Relaxed point defects in Nb2C (P-3m1)

Each is one defect in a periodic cell, named by the atoms that it adds and removes. Nearby atoms may have rearranged, and its site needn't be the most stable one. Unless it was free, the lattice is the bulk crystal's, which may come from another functional.

One interstitial N atom (C24NNb48), relaxed in PBEsol with the lattice free:
73
Lattice="0 0 9.9088 9.3299 5.3866 0 -9.3299 5.3866 0" pbc="T T T"
C -3.108 5.385 0.003
C 3.112 5.385 0.003
Nb -3.1 1.79 1.244
Nb 0.002 1.751 1.204
Nb -7.811 4.509 1.204
Nb -4.664 4.485 1.233
Nb -1.551 4.488 1.233
Nb 1.554 4.488 1.233
Nb 4.667 4.485 1.233
Nb -6.227 7.176 1.244
Nb -3.11 7.183 1.233
Nb 0.002 7.19 1.244
Nb 3.113 7.183 1.233
Nb -1.516 9.896 1.204
N -9.328 5.385 2.472
Nb -1.516 0.875 3.74
Nb -6.227 3.595 3.7
Nb -3.11 3.588 3.711
Nb 0.002 3.581 3.7
Nb 3.113 3.588 3.711
Nb -7.811 6.262 3.74
Nb -4.664 6.286 3.711
Nb -1.551 6.283 3.711
Nb 1.554 6.283 3.711
Nb 4.667 6.286 3.711
Nb -3.1 8.981 3.7
Nb 0.002 9.02 3.74
C -4.67 2.696 4.946
C -3.108 5.385 4.941
C 0.002 5.378 4.946
C 3.112 5.385 4.941
C -4.657 8.083 4.946
C -1.558 2.697 4.953
C 1.561 2.697 4.953
C -6.212 5.387 4.953
C 6.215 5.387 4.953
C -1.556 8.072 4.953
C 1.559 8.072 4.953
C -9.328 5.385 5.092
Nb -3.107 1.794 6.181
Nb 0.002 1.815 6.21
Nb -7.756 4.477 6.21
Nb -4.66 4.488 6.181
Nb -1.555 4.49 6.181
Nb 1.558 4.49 6.181
Nb 4.663 4.488 6.181
Nb -6.22 7.18 6.181
Nb -3.11 7.178 6.181
Nb 0.002 7.183 6.181
Nb 3.113 7.178 6.181
Nb -1.571 9.864 6.21
Nb -1.571 0.907 8.642
Nb -7.756 6.294 8.642
Nb 0.002 8.956 8.642
Nb -6.22 3.591 8.672
Nb -3.11 3.593 8.671
Nb 0.002 3.588 8.672
Nb 3.113 3.593 8.671
Nb -4.66 6.283 8.671
Nb -1.555 6.281 8.671
Nb 1.558 6.281 8.671
Nb 4.663 6.283 8.671
Nb -3.107 8.977 8.672
C -9.328 5.385 9.761
C -4.657 2.688 9.907
C -1.556 2.699 9.9
C 1.559 2.699 9.9
C -6.212 5.384 9.9
C 0.002 5.393 9.907
C 6.215 5.384 9.9
C -4.67 8.075 9.907
C -1.558 8.074 9.9
C 1.561 8.074 9.9
